Relaxed point defects in Cu10Hg3Zn2Sn5S20 (C2)

Each is one defect in a periodic cell, named by the atoms that it adds and removes. Nearby atoms may have rearranged, and its site needn't be the most stable one. Unless it was free, the lattice is the bulk crystal's, which may come from another functional.

Co in place of one Cu atom (CoCu29Hg9S60Sn15Zn6, charge -2, atomic moments summing to 1.9 μB), loosely relaxed in r2SCAN:
120
Lattice="6.1089 -8.263 -0.001 6.1089 8.263 -0.001 -0.2059 0 24.6154" pbc="T T T"
Hg 6.113 -0.009 0.006
S 4.084 -4.041 0.584
S 10.194 -1.281 0.6
S 4.086 1.474 0.588
Cu 8.518 -2.711 1.248
Cu 2.413 0.047 1.241
Cu 8.524 2.8 1.255
S 6.814 -6.901 2.027
S 6.819 -1.394 2.043
S 6.813 4.122 2.03
Sn 4.832 -2.744 2.523
Sn 10.947 0.02 2.528
Sn 4.834 2.771 2.52
S 8.962 -4.143 2.991
S 2.85 -1.387 2.98
S 8.969 1.37 3
Cu 7.254 -5.458 3.763
Cu 7.26 0.056 3.771
Cu 7.258 5.567 3.766
S 5.591 1.465 4.447
S 5.587 -4.055 4.458
S 5.584 6.972 4.459
Hg 9.653 -2.755 5.034
Hg 3.539 0.007 5.021
Hg 9.654 2.758 5.054
S 7.637 -1.273 5.615
S 1.514 1.47 5.604
S 7.631 4.237 5.61
Cu 6.016 -2.749 6.305
Cu 12.122 -0.001 6.326
Cu 6.015 2.759 6.306
S 4.276 -1.431 6.99
S 10.376 1.31 7.03
S 4.266 4.058 7.006
Sn 2.306 -2.755 7.546
Sn 8.399 -0.018 7.566
Sn 2.284 2.731 7.551
S 6.485 -4.104 8.1
S 6.488 1.405 8.096
S 6.492 6.909 8.13
Cu 4.788 -0.01 8.74
Cu 4.77 5.49 8.749
Cu 4.762 -5.494 8.756
S 9.083 -1.483 9.396
S 3 1.281 9.394
S 9.065 4.06 9.394
Zn 7.165 -2.775 9.924
Zn 1.131 -0.029 9.939
Zn 7.199 2.723 9.924
S 5.365 -6.97 10.425
S 5.3 -1.509 10.388
S 5.293 4.001 10.417
Cu 3.537 -2.769 11.134
Cu 9.717 -0.047 11.108
Cu 3.516 2.721 11.123
S 8.079 1.458 11.644
S 7.9 -4.122 11.701
S 1.838 -1.335 11.764
Sn 5.982 -5.527 12.304
Sn 6.044 0.031 12.279
Sn 5.997 5.468 12.271
S 4.082 -4.112 12.922
S 10.171 -1.397 12.904
S 4.021 1.494 12.969
Co 2.379 0.079 13.449
Cu 8.444 -2.789 13.505
Cu 8.448 2.75 13.497
S 6.651 -6.98 14.169
S 6.702 -1.48 14.213
S 6.681 4.062 14.17
Zn 4.809 -2.725 14.668
Zn 10.879 -0.03 14.677
Zn 4.809 2.769 14.736
S 2.88 -1.445 15.14
S 9.01 1.288 15.207
S 2.911 4.043 15.24
Cu 7.209 -5.51 15.865
Cu 7.215 0.003 15.873
Cu 7.238 5.529 15.853
S 5.499 -4.077 16.491
S 5.534 1.437 16.523
S 5.505 6.928 16.499
Sn 3.604 -0.022 17.033
Sn 9.709 2.749 17.044
Sn 9.694 -2.751 17.071
S 7.723 -1.422 17.619
S 1.612 1.316 17.589
S 7.735 4.082 17.587
Cu 5.994 -2.751 18.314
Cu -0.113 0.007 18.308
Cu 6.001 2.774 18.321
S 4.39 -1.269 19.012
S 10.484 1.493 19
S 4.381 4.251 19.013
Hg 2.376 -2.738 19.563
Hg 8.477 0.015 19.58
Hg 2.374 2.741 19.552
S 6.431 -4.064 20.155
S 6.426 1.468 20.176
S 6.423 6.958 20.152
Cu 4.754 -5.458 20.85
Cu 4.751 0.049 20.848
Cu 4.752 5.563 20.86
S 3.047 -4.135 21.62
S 9.161 -1.379 21.635
S 3.056 1.377 21.623
Sn 7.173 -2.74 22.076
Sn 1.069 0.019 22.07
Sn 7.179 2.778 22.091
S 5.195 -6.905 22.583
S 5.198 -1.39 22.587
S 5.201 4.118 22.593
Cu 3.488 -2.706 23.363
Cu 9.593 0.051 23.374
Cu 3.484 2.803 23.366
S 7.931 -4.031 24.026
S 1.82 -1.276 24.021
S 7.924 1.48 24.029
Hg 5.903 -5.505 24.602
Hg 5.911 5.524 24.611

Co in place of one Cu atom (CoCu29Hg9S60Sn15Zn6, charge -1, atomic moments summing to 1.2 μB), loosely relaxed in r2SCAN:
120
Lattice="6.1089 -8.263 -0.001 6.1089 8.263 -0.001 -0.2059 0 24.6154" pbc="T T T"
Hg 6.083 -5.527 0.041
Hg 6.113 0.005 0.019
Hg 6.083 5.535 0.022
S 10.151 -1.292 0.527
S 4.076 -4.021 0.593
S 4.091 1.478 0.592
Cu 8.52 -2.735 1.23
Cu 2.417 0.042 1.259
Cu 8.51 2.815 1.256
S 6.81 -6.909 2.027
S 6.813 -1.402 2.016
S 6.806 4.157 2.049
Sn 4.833 -2.731 2.529
Sn 10.929 -0.027 2.52
Sn 4.836 2.788 2.522
S 8.961 -4.147 2.979
S 2.865 -1.38 3.001
S 8.961 1.378 2.967
Cu 7.243 -5.456 3.76
Cu 7.276 0.052 3.751
Cu 7.247 5.597 3.809
S 5.569 -4.051 4.435
S 5.602 1.475 4.436
S 5.628 7.029 4.548
Hg 9.656 -2.675 4.99
Hg 3.567 0.043 5.046
Hg 9.634 2.717 5.056
S 7.609 -1.275 5.589
S 1.502 1.473 5.607
S 7.636 4.24 5.624
Cu 6.012 -2.75 6.289
Cu 6.003 2.779 6.301
Co 0 -0.03 6.391
S 4.277 -1.437 7.015
S 10.493 1.298 6.972
S 4.259 4.095 6.98
Sn 8.392 0.031 7.55
Sn 2.298 2.764 7.543
Sn 2.308 -2.769 7.566
S 6.483 -4.084 8.107
S 6.414 1.459 8.126
S 6.479 6.894 8.172
Cu 4.78 -5.531 8.707
Cu 4.735 0.014 8.732
Cu 4.72 5.503 8.718
S 9.074 -1.476 9.435
S 2.943 1.298 9.412
S 9.093 4.01 9.399
Zn 7.19 -2.766 9.917
Zn 7.175 2.732 9.916
Zn 1.081 -0.012 9.956
S 5.302 -1.449 10.443
S 5.313 4.064 10.441
S 5.307 -6.955 10.456
Cu 3.55 -2.799 11.106
Cu 9.656 -0.021 11.118
Cu 3.555 2.74 11.115
S 7.914 -4.125 11.707
S 1.821 -1.381 11.72
S 7.912 1.384 11.709
Sn 6.002 -5.526 12.304
Sn 5.997 -0.019 12.29
Sn 5.99 5.491 12.302
S 4.086 -4.128 12.919
S 10.19 -1.358 12.927
S 4.089 1.386 12.912
Cu 8.457 -2.77 13.496
Cu 2.353 -0.018 13.5
Cu 8.454 2.737 13.498
S 6.694 -6.949 14.17
S 6.686 -1.436 14.161
S 6.693 4.07 14.177
Zn 4.824 -2.768 14.693
Zn 10.937 -0.016 14.698
Zn 4.832 2.739 14.692
S 2.935 -1.457 15.22
S 9.045 1.297 15.215
S 2.936 4.047 15.211
Cu 7.254 -5.504 15.878
Cu 7.251 0.009 15.87
Cu 7.252 5.519 15.881
S 5.53 -4.09 16.506
S 5.529 1.419 16.509
S 5.53 6.929 16.518
Sn 9.721 -2.756 17.053
Sn 3.613 0.002 17.062
Sn 9.719 2.758 17.058
S 7.742 -1.439 17.583
S 1.637 1.32 17.601
S 7.745 4.079 17.602
Cu 6.005 -2.737 18.314
Cu -0.103 0.018 18.328
Cu 6.005 2.774 18.316
S 4.382 -1.261 18.998
S 10.487 1.495 18.996
S 4.377 4.249 18.997
Hg 2.365 -2.737 19.595
Hg 8.467 0.014 19.573
Hg 2.366 2.766 19.598
S 6.421 -4.049 20.155
S 6.421 1.464 20.16
S 6.424 6.973 20.172
Cu 4.754 -5.455 20.857
Cu 4.759 0.052 20.86
Cu 4.753 5.563 20.86
S 3.042 -4.134 21.623
S 9.137 -1.384 21.602
S 3.04 1.365 21.623
Sn 7.167 -2.742 22.083
Sn 1.056 0.024 22.098
Sn 7.164 2.784 22.081
S 5.19 -6.899 22.578
S 5.203 -1.393 22.581
S 5.195 4.121 22.583
Cu 9.57 0.063 23.349
Cu 3.491 -2.698 23.373
Cu 3.491 2.803 23.375
S 7.899 -4.054 23.998
S 1.812 -1.273 24.02
S 7.912 1.501 24.013

Co in place of one Cu atom (CoCu29Hg9S60Sn15Zn6, charge +1, atomic moments summing to 2.8 μB), loosely relaxed in r2SCAN:
120
Lattice="6.1089 -8.263 -0.001 6.1089 8.263 -0.001 -0.2059 0 24.6154" pbc="T T T"
Hg 6.062 5.477 0.004
S 4.096 -4.049 0.596
S 10.191 -1.27 0.577
S 4.087 1.448 0.606
Cu 8.535 -2.707 1.245
Co 2.416 0.027 1.247
Cu 8.532 2.796 1.251
S 6.814 -6.923 2.005
S 6.827 -1.38 2.028
S 6.81 4.098 2.024
Sn 4.877 -2.753 2.505
Sn 10.921 -0.018 2.53
Sn 4.832 2.786 2.56
S 8.978 -4.124 2.991
S 2.879 -1.381 2.991
S 8.989 1.375 2.989
Cu 7.28 -5.466 3.74
Cu 7.259 5.577 3.742
Cu 7.279 0.06 3.768
S 5.591 -4.061 4.424
S 5.605 1.462 4.45
S 5.585 6.968 4.449
Hg 9.644 -2.742 5.063
Hg 3.555 0.058 5.106
Hg 9.644 2.755 5.064
S 7.632 -1.267 5.61
S 1.511 1.497 5.608
S 7.641 4.259 5.593
Cu 6.023 -2.765 6.289
Cu 12.12 0.01 6.301
Cu 6.028 2.777 6.297
S 4.28 -1.448 6.999
S 10.377 1.315 7.019
S 4.276 4.073 7.015
Sn 2.288 -2.754 7.553
Sn 8.397 -0.006 7.556
Sn 2.294 2.757 7.556
S 6.485 -4.096 8.096
S 6.488 1.421 8.092
S 6.486 6.927 8.097
Cu 4.767 -5.5 8.743
Cu 4.771 0.004 8.727
Cu 4.766 5.522 8.739
S 9.077 -1.457 9.397
S 2.974 1.294 9.387
S 9.079 4.055 9.388
Zn 7.185 -2.769 9.919
Zn 1.078 -0.012 9.921
Zn 7.186 2.743 9.919
S 5.315 -6.949 10.447
S 5.313 -1.438 10.439
S 5.314 4.07 10.445
Cu 3.555 -2.776 11.116
Cu 9.664 -0.022 11.121
Cu 3.555 2.73 11.114
S 7.919 -4.124 11.696
S 1.811 -1.367 11.698
S 7.919 1.388 11.698
Sn 6.005 -5.524 12.306
Sn 6.004 -0.014 12.301
Sn 6.006 5.494 12.305
S 4.09 -4.123 12.907
S 10.2 -1.372 12.91
S 4.09 1.385 12.907
Cu 8.46 -2.776 13.498
Cu 2.351 -0.018 13.499
Cu 8.46 2.736 13.499
S 6.694 -6.946 14.166
S 6.694 -1.436 14.159
S 6.694 4.073 14.165
Zn 4.822 -2.766 14.695
Zn 10.933 -0.015 14.697
Zn 4.822 2.743 14.695
S 2.928 -1.46 15.217
S 9.04 1.295 15.217
S 2.929 4.049 15.22
Cu 7.249 -5.509 15.885
Cu 7.247 0.004 15.875
Cu 7.245 5.514 15.881
S 5.526 -4.09 16.511
S 5.526 1.419 16.51
S 5.526 6.93 16.523
Sn 9.719 -2.756 17.058
Sn 3.61 0.001 17.054
Sn 9.72 2.754 17.057
S 7.738 -1.441 17.593
S 1.625 1.305 17.603
S 7.738 4.067 17.598
Cu 6 -2.744 18.317
Cu -0.114 0.001 18.341
Cu 5.999 2.762 18.317
S 4.38 -1.263 18.997
S 10.484 1.495 19.006
S 4.38 4.242 19.003
Hg 2.372 -2.741 19.553
Hg 8.475 0.007 19.559
Hg 2.358 2.779 19.55
S 6.416 -4.053 20.169
S 6.423 1.457 20.169
S 6.415 6.949 20.193
Cu 4.754 0.048 20.849
Cu 4.736 -5.445 20.856
Cu 4.738 5.54 20.864
S 3.028 -4.12 21.635
S 9.142 -1.383 21.617
S 3.041 1.371 21.607
Sn 7.175 -2.737 22.07
Sn 1.052 0.058 22.052
Sn 7.175 2.771 22.071
S 5.179 -6.9 22.582
S 5.19 -1.409 22.574
S 5.193 4.095 22.599
Cu 3.473 -2.706 23.392
Cu 9.576 0.054 23.354
Cu 3.477 2.768 23.369
S 7.938 -4.019 24.015
S 1.796 -1.272 24.024
S 7.911 1.488 24.021
Hg 5.913 -5.47 24.561
Hg 5.956 -0.04 24.575

Nb in place of one Cu atom (Cu29Hg9NbS60Sn15Zn6, charge +2, atomic moments summing to 1.6 μB), relaxed in r2SCAN:
120
Lattice="6.1089 -8.263 -0.001 6.1089 8.263 -0.001 -0.2059 0 24.6154" pbc="T T T"
Hg 5.938 5.372 0.024
S 4.088 -4.037 0.6
S 10.189 -1.238 0.568
S 4.196 1.524 0.558
Nb 2.407 0.046 1.227
Cu 8.548 -2.69 1.252
Cu 8.527 2.812 1.261
S 6.718 -6.817 2.018
S 6.834 -1.375 2.052
S 6.841 4.152 2.052
Sn 4.919 -2.795 2.534
Sn 10.861 -0.006 2.564
Sn 4.874 2.819 2.598
S 8.992 -4.113 2.992
S 8.945 1.403 3.011
S 2.935 -1.392 3.095
Cu 7.319 -5.441 3.789
Cu 7.27 0.064 3.801
Cu 7.253 5.615 3.794
S 5.607 -4.083 4.464
S 5.613 1.474 4.479
S 5.571 6.984 4.467
Hg 9.631 -2.754 5.123
Hg 9.629 2.752 5.12
Hg 3.588 0.14 5.295
S 7.63 -1.263 5.627
S 1.508 1.504 5.635
S 7.643 4.278 5.613
Cu 6.048 -2.783 6.318
Cu 12.118 0.006 6.328
Cu 6.047 2.787 6.331
S 4.309 -1.477 7.045
S 10.383 1.315 7.045
S 4.286 4.067 7.044
Sn 2.285 -2.749 7.592
Sn 8.397 -0.006 7.586
Sn 2.291 2.767 7.602
S 6.483 -4.092 8.132
S 6.492 1.424 8.114
S 6.487 6.937 8.121
Cu 4.77 -5.498 8.775
Cu 4.79 0.004 8.764
Cu 4.778 5.525 8.768
S 9.081 -1.465 9.411
S 2.981 1.282 9.403
S 9.078 4.048 9.408
Zn 7.188 -2.766 9.968
Zn 1.081 -0.009 9.965
Zn 7.185 2.739 9.958
S 5.316 -6.954 10.463
S 5.316 -1.444 10.463
S 5.315 4.064 10.458
Cu 3.56 -2.784 11.132
Cu 9.669 -0.031 11.13
Cu 3.563 2.717 11.128
S 7.929 -4.141 11.709
S 1.817 -1.381 11.711
S 7.927 1.373 11.707
Sn 6.003 -5.522 12.316
Sn 6.005 -0.011 12.316
Sn 6.003 5.495 12.312
S 4.086 -4.133 12.913
S 10.193 -1.382 12.911
S 4.086 1.374 12.915
Cu 8.459 -2.784 13.499
Cu 2.35 -0.026 13.502
Cu 8.458 2.73 13.497
S 6.694 -6.955 14.16
S 6.696 -1.447 14.159
S 6.694 4.062 14.158
Zn 4.826 -2.77 14.686
Zn 10.93 -0.014 14.678
Zn 4.826 2.737 14.688
S 2.929 -1.472 15.21
S 9.034 1.283 15.206
S 2.928 4.035 15.211
Cu 7.245 -5.513 15.865
Cu 7.244 -0.003 15.864
Cu 7.246 5.505 15.862
S 5.529 -4.098 16.499
S 5.527 1.41 16.502
S 5.525 6.916 16.488
Sn 9.717 -2.755 17.028
Sn 3.61 -0.005 17.032
Sn 9.719 2.752 17.024
S 7.728 -1.455 17.579
S 1.616 1.292 17.579
S 7.727 4.051 17.576
Cu 5.991 -2.754 18.298
Cu -0.131 -0.004 18.283
Cu 5.993 2.751 18.3
S 4.381 -1.264 18.985
S 10.483 1.494 18.977
S 4.381 4.243 18.979
Hg 2.387 -2.751 19.493
Hg 8.478 0.016 19.497
Hg 2.364 2.787 19.476
S 6.413 -4.069 20.148
S 6.404 6.935 20.115
S 6.419 1.449 20.155
Cu 4.722 -5.449 20.82
Cu 4.742 0.053 20.825
Cu 4.716 5.565 20.812
S 3.021 -4.125 21.607
S 9.135 -1.363 21.597
S 3.03 1.375 21.581
Sn 7.183 -2.739 22.025
Sn 1.038 0.048 21.953
Sn 7.171 2.767 22.047
S 5.166 -6.92 22.541
S 5.183 -1.416 22.549
S 5.181 4.113 22.54
Cu 9.552 0.065 23.335
Cu 3.46 2.799 23.298
Cu 3.488 -2.74 23.367
S 1.742 -1.345 23.925
S 7.943 -3.994 24.008
S 7.914 1.52 24.026
Hg 5.888 -5.4 24.406
Hg 6.069 -0.145 24.523

Nb in place of one Cu atom (Cu29Hg9NbS60Sn15Zn6, atomic moments summing to 1.6 μB), loosely relaxed in r2SCAN:
120
Lattice="6.1089 -8.263 -0.001 6.1089 8.263 -0.001 -0.2059 0 24.6154" pbc="T T T"
Hg 6 -0.011 0.111
Hg 5.806 5.15 0.138
S 3.71 1.183 0.156
S 4.111 -3.996 0.641
S 10.166 -1.264 0.608
Nb 2.201 -0.259 1.09
Cu 8.589 -2.796 1.296
Cu 8.504 2.869 1.283
S 6.721 -6.896 2.017
S 6.897 -1.399 2.051
S 6.981 4.344 2.155
Sn 5.178 2.499 2.364
Sn 4.927 -2.729 2.585
Sn 10.853 0.006 2.58
S 3.02 3.953 2.895
S 8.933 1.42 3.015
S 3.026 -1.242 3.159
Cu 7.387 -5.482 3.771
Cu 7.281 0.035 3.812
Cu 7.303 5.805 3.872
S 5.663 -4.093 4.451
S 5.525 7.026 4.522
S 5.783 1.536 4.643
Hg 9.655 -2.949 4.893
Hg 9.644 2.825 5.054
Hg 3.714 0.366 5.276
S 7.731 -1.324 5.624
S 7.687 4.376 5.643
S 1.505 1.499 5.662
Cu 6.064 -2.759 6.3
Cu 12.087 0.056 6.358
Cu 6.106 2.914 6.411
S 4.338 -1.417 7.021
S 10.361 1.379 7.035
S 4.286 4.121 7.057
Sn 8.412 0 7.538
Sn 2.339 -2.666 7.597
Sn 2.312 2.794 7.587
S 6.495 -4.069 8.13
S 6.496 6.965 8.143
S 6.538 1.447 8.155
Cu 4.805 0.039 8.742
Cu 4.762 -5.457 8.757
Cu 4.775 5.566 8.767
S 9.086 -1.424 9.414
S 2.992 1.31 9.413
S 9.089 4.096 9.419
Zn 7.207 -2.735 9.929
Zn 1.098 0.02 9.948
Zn 7.217 2.769 9.954
S 5.319 -6.929 10.448
S 5.329 -1.414 10.46
S 5.328 4.086 10.459
Cu 3.579 -2.747 11.136
Cu 9.677 0.002 11.126
Cu 3.574 2.748 11.128
S 7.932 -4.112 11.703
S 1.819 -1.361 11.714
S 7.937 1.399 11.729
Sn 6.012 -5.506 12.293
Sn 6.021 -0.001 12.316
Sn 6.012 5.505 12.313
S 4.098 -4.117 12.914
S 10.198 -1.367 12.904
S 4.098 1.389 12.919
Cu 8.466 -2.769 13.502
Cu 2.359 -0.013 13.501
Cu 8.473 2.751 13.511
S 6.692 -6.944 14.14
S 6.701 -1.436 14.174
S 6.698 4.071 14.168
Zn 4.835 -2.774 14.692
Zn 10.919 0.006 14.667
Zn 4.833 2.736 14.699
S 2.941 -1.47 15.2
S 9.035 1.295 15.218
S 2.94 4.046 15.211
Cu 7.251 -5.502 15.84
Cu 7.251 0.002 15.889
Cu 7.266 5.511 15.872
S 5.533 -4.105 16.495
S 5.526 1.413 16.516
S 5.53 6.925 16.459
Sn 9.731 -2.742 17.034
Sn 3.608 -0.013 17.04
Sn 9.72 2.752 17.05
S 1.609 1.283 17.537
S 7.746 -1.447 17.601
S 7.737 4.058 17.592
Cu 6.004 -2.755 18.298
Cu -0.124 -0.004 18.27
Cu 6 2.756 18.327
S 4.367 -1.301 18.967
S 10.489 1.478 18.979
S 4.379 4.252 18.981
Hg 2.311 2.847 19.42
Hg 2.361 -2.768 19.588
Hg 8.478 0.007 19.581
S 6.362 6.911 20.083
S 6.388 -4.058 20.16
S 6.415 1.441 20.172
Cu 4.723 -5.487 20.842
Cu 4.763 -0.007 20.827
Cu 4.701 5.542 20.866
S 2.971 1.314 21.391
S 3.01 -4.183 21.617
S 9.129 -1.37 21.641
Sn 0.993 0.022 21.944
Sn 7.145 -2.722 22.063
Sn 7.138 2.739 22.115
S 5.156 -6.923 22.581
S 5.175 -1.408 22.582
S 5.101 4.034 22.557
Cu 3.314 2.742 23.137
Cu 3.495 -2.759 23.376
Cu 9.526 0.067 23.412
S 1.535 -1.601 23.728
S 7.929 -4.015 23.981
S 7.86 1.498 24.084
Hg 5.882 -5.418 24.525

Nb in place of one Cu atom (Cu29Hg9NbS60Sn15Zn6, charge -2), relaxed in r2SCAN:
120
Lattice="6.1089 -8.263 -0.001 6.1089 8.263 -0.001 -0.2059 0 24.6154" pbc="T T T"
Hg 6.061 0.097 0.001
Hg 5.961 5.59 0.113
S 10.058 -1.224 0.269
S 4.027 -4.022 0.524
S 4.022 1.497 0.621
Cu 8.517 -2.643 1.124
Cu 8.484 2.819 1.231
Cu 2.318 0.033 1.253
S 6.668 -6.911 1.844
S 6.779 -1.376 1.941
S 6.775 4.155 2.066
Sn 4.808 -2.718 2.43
Sn 10.932 -0.368 2.541
Sn 4.782 2.808 2.558
S 8.954 1.288 2.836
S 9.031 -3.938 2.939
S 2.797 -1.457 2.946
Cu 7.181 -5.226 3.321
Cu 7.289 0.013 3.716
Cu 7.27 5.46 3.922
S 5.59 -3.973 4.38
S 5.6 1.433 4.419
Hg 9.679 2.743 4.679
S 1.718 1.508 4.872
Hg 3.66 -0.14 5.02
S 5.753 6.741 5.11
Hg 9.463 -2.89 5.356
S 7.598 -1.242 5.583
S 7.67 4.009 5.702
Cu 6.063 -2.726 6.321
Nb 0.433 0.281 6.361
Cu 5.923 2.641 6.364
S 10.919 1.631 6.831
S 4.269 -1.478 7.071
S 4.102 3.815 7.139
Sn 8.484 0.233 7.502
Sn 2.316 -2.876 7.564
Sn 2.082 2.353 7.74
S 6.579 -3.994 8.17
S 6.303 1.353 8.217
S 6.601 6.9 8.342
Cu 4.659 5.42 8.714
Cu 4.921 -5.428 8.831
Cu 4.649 -0.075 8.821
S 9.12 -1.431 9.4
S 9.086 3.949 9.427
S 3.066 1.274 9.784
Zn 7.302 -2.716 9.925
Zn 7.128 2.663 9.913
Zn 1.208 -0.008 10.145
S 5.347 -6.964 10.506
S 5.341 -1.507 10.517
S 5.351 4.098 10.497
Cu 3.569 -2.846 11.127
Cu 9.661 -0.017 11.101
Cu 3.638 2.846 11.315
S 7.917 1.371 11.734
S 7.947 -4.081 11.775
S 1.871 -1.439 11.858
Sn 6.046 -5.5 12.321
Sn 5.995 -0.02 12.315
Sn 6.012 5.487 12.361
S 10.218 -1.348 12.936
S 4.103 -4.152 12.953
S 4.133 1.39 13.047
Cu 8.487 -2.734 13.546
Cu 8.449 2.735 13.504
Cu 2.38 0.001 13.579
S 6.707 -6.936 14.195
S 6.694 -1.424 14.189
S 6.709 4.073 14.225
Zn 4.839 -2.765 14.695
Zn 10.948 -0.009 14.699
Zn 4.86 2.754 14.773
S 9.052 1.3 15.212
S 2.957 4.063 15.244
S 2.958 -1.459 15.271
Cu 7.272 -5.482 15.894
Cu 7.248 0.048 15.866
Cu 7.259 5.546 15.906
S 5.539 -4.079 16.508
S 5.532 6.945 16.524
S 5.549 1.431 16.571
Sn 9.721 2.779 17.032
Sn 9.724 -2.733 17.074
Sn 3.624 0.022 17.087
S 7.739 -1.424 17.555
S 1.65 1.339 17.616
S 7.754 4.088 17.608
Cu 6.006 -2.706 18.297
Cu -0.097 0.042 18.322
Cu 6.009 2.814 18.346
S 10.475 1.508 18.949
S 4.39 -1.245 19.009
S 4.371 4.262 19.003
Hg 8.425 0.074 19.52
Hg 2.357 -2.692 19.587
Hg 2.356 2.788 19.636
S 6.418 -4.014 20.125
S 6.41 6.978 20.149
S 6.397 1.488 20.167
Cu 4.727 -5.395 20.76
Cu 4.747 0.066 20.87
Cu 4.744 5.571 20.864
S 9.101 -1.363 21.485
S 3.023 -4.113 21.586
S 3.022 1.368 21.63
Sn 7.155 -2.705 22.061
Sn 1.028 0.023 22.092
Sn 7.123 2.844 22.066
S 5.155 -6.874 22.426
S 5.188 -1.374 22.578
S 5.159 4.145 22.59
Cu 9.508 0.167 23.177
Cu 3.457 -2.668 23.335
Cu 3.458 2.82 23.388
S 7.839 -4.048 23.947
S 1.765 -1.285 23.996
S 7.88 1.541 23.96
Hg 5.796 -5.559 24.532

Nb in place of one Cu atom (Cu29Hg9NbS60Sn15Zn6, charge -4), loosely relaxed in r2SCAN:
120
Lattice="6.1089 -8.263 -0.001 6.1089 8.263 -0.001 -0.2059 0 24.6154" pbc="T T T"
Hg 6.046 0.125 0.065
S 10.067 -1.243 0.23
Hg 5.927 5.519 0.156
S 4.006 -4.002 0.499
S 4.01 1.517 0.603
Cu 8.54 -2.668 1.125
Cu 8.481 2.807 1.215
Cu 2.333 0.032 1.262
S 6.681 -6.93 1.844
S 6.783 -1.41 1.906
S 6.786 4.127 2.05
Sn 4.788 -2.715 2.444
Sn 10.975 -0.443 2.522
Sn 4.782 2.786 2.592
S 8.995 1.182 2.705
S 2.799 -1.439 2.946
S 9.064 -3.931 2.953
Cu 7.22 -5.242 3.323
Cu 7.314 -0.005 3.696
Cu 7.318 5.442 3.934
S 5.606 -3.992 4.327
S 5.568 1.344 4.384
Hg 9.746 2.572 4.607
S 1.806 1.517 4.877
Hg 3.622 -0.217 5.197
S 5.825 6.716 5.159
Hg 9.47 -2.823 5.46
S 7.773 3.83 5.472
S 7.557 -1.273 5.557
Cu 5.988 -2.756 6.331
Cu 6.024 2.605 6.325
Nb 0.405 0.341 6.38
S 4.836 -6.473 6.8
S 4.147 -1.617 7.127
S 4.209 3.819 7.126
Sn 8.484 0.263 7.447
Sn 8.052 5.223 7.621
Sn 2.149 2.363 7.728
S 6.622 -3.998 8.172
S 6.308 1.331 8.231
S 6.377 7.296 8.412
Cu 4.677 5.489 8.705
Cu 4.944 -5.395 8.847
Cu 4.632 -0.14 8.794
S 9.084 -1.407 9.405
S 9.166 3.855 9.568
S 3.102 1.284 9.796
Zn 7.298 -2.706 9.918
Zn 7.215 2.657 9.883
Zn 1.218 0.072 10.191
S 5.319 -1.526 10.533
S 5.384 4.115 10.47
S 5.353 -6.935 10.567
Cu 9.662 -0.008 11.092
Cu 3.569 -2.859 11.157
Cu 3.666 2.878 11.301
S 7.954 -4.076 11.787
S 7.908 1.351 11.763
S 1.886 -1.424 11.861
Sn 6.023 -5.457 12.34
Sn 5.989 -0.031 12.306
Sn 6.03 5.495 12.33
S 10.227 -1.354 12.935
S 4.09 -4.128 13.037
S 4.137 1.4 13.053
Cu 8.493 -2.728 13.545
Cu 8.446 2.724 13.509
Cu 2.382 0.016 13.577
S 6.704 -6.925 14.207
S 6.699 -1.423 14.204
S 6.712 4.083 14.223
Zn 4.856 -2.741 14.716
Zn 10.959 -0.01 14.681
Zn 4.875 2.772 14.756
S 9.055 1.285 15.216
S 2.959 4.061 15.243
S 2.959 -1.443 15.284
Cu 7.268 -5.47 15.895
Cu 7.244 0.052 15.868
Cu 7.257 5.56 15.9
S 5.545 -4.072 16.529
S 5.532 6.95 16.522
S 5.552 1.439 16.563
Sn 9.723 2.78 17.015
Sn 9.723 -2.732 17.064
Sn 3.625 0.039 17.09
S 7.74 -1.424 17.556
S 1.653 1.354 17.625
S 7.757 4.091 17.597
Cu 6.003 -2.695 18.304
Cu -0.1 0.058 18.309
Cu 6.005 2.828 18.333
S 10.474 1.52 18.946
S 4.389 -1.234 19.013
S 4.363 4.262 18.993
Hg 8.423 0.096 19.512
Hg 2.346 -2.681 19.579
Hg 2.342 2.801 19.662
S 6.416 -3.997 20.129
S 6.391 1.494 20.142
S 6.404 6.992 20.133
Cu 4.716 -5.376 20.753
Cu 4.742 5.584 20.844
Cu 4.749 0.073 20.876
S 9.09 -1.364 21.462
S 3.017 -4.095 21.574
S 3.016 1.363 21.624
Sn 7.114 2.852 22.048
Sn 7.145 -2.695 22.081
Sn 1.015 0.023 22.098
S 5.154 -6.858 22.41
S 5.144 4.146 22.546
S 5.189 -1.353 22.582
Cu 9.514 0.175 23.158
Cu 3.445 -2.633 23.332
Cu 3.451 2.832 23.382
S 7.815 -4.069 23.937
S 7.872 1.537 23.92
S 1.739 -1.282 23.99
Hg 5.723 -5.57 24.584
